Relaxed crystal structures

CaZrGeO5 (P-1), relaxed in PBE0:
{"group": "P-1", "cell": {"a": 5.595, "b": 5.781, "c": 7.479, "alpha": 104.39, "beta": 102.21, "gamma": 106.96}, "sites": [["Ca", "2i", 0.3439, 0.6813, 0.208], ["Zr", "1a", 0, 0, 0], ["Zr", "1b", 0, 0, 0.5], ["Ge", "2i", 0.3153, 0.675, 0.7517], ["O", "2i", 0.0786, 0.6659, 0.8755], ["O", "2i", 0.101, 0.9314, 0.2514], ["O", "2i", 0.2799, 0.3738, 0.6057], ["O", "2i", 0.3098, 0.8905, 0.6258], ["O", "2i", 0.3939, 0.2465, 0.0601]]}

CaLa2GeO6 (P21/c), relaxed in r2SCAN:
{"group": "P2_1/n", "cell": {"a": 5.648, "b": 5.773, "c": 8.075, "beta": 89.42}, "sites": [["Ge", "2a", 0, 0, 0], ["Ca", "2d", 0, 0, 0.5], ["La", "4e", 0.5123, 0.9551, 0.2501], ["O", "4e", 0.0961, 0.0316, 0.2265], ["O", "4e", 0.7294, 0.1856, 0.0482], ["O", "4e", 0.1813, 0.273, 0.9446]]}
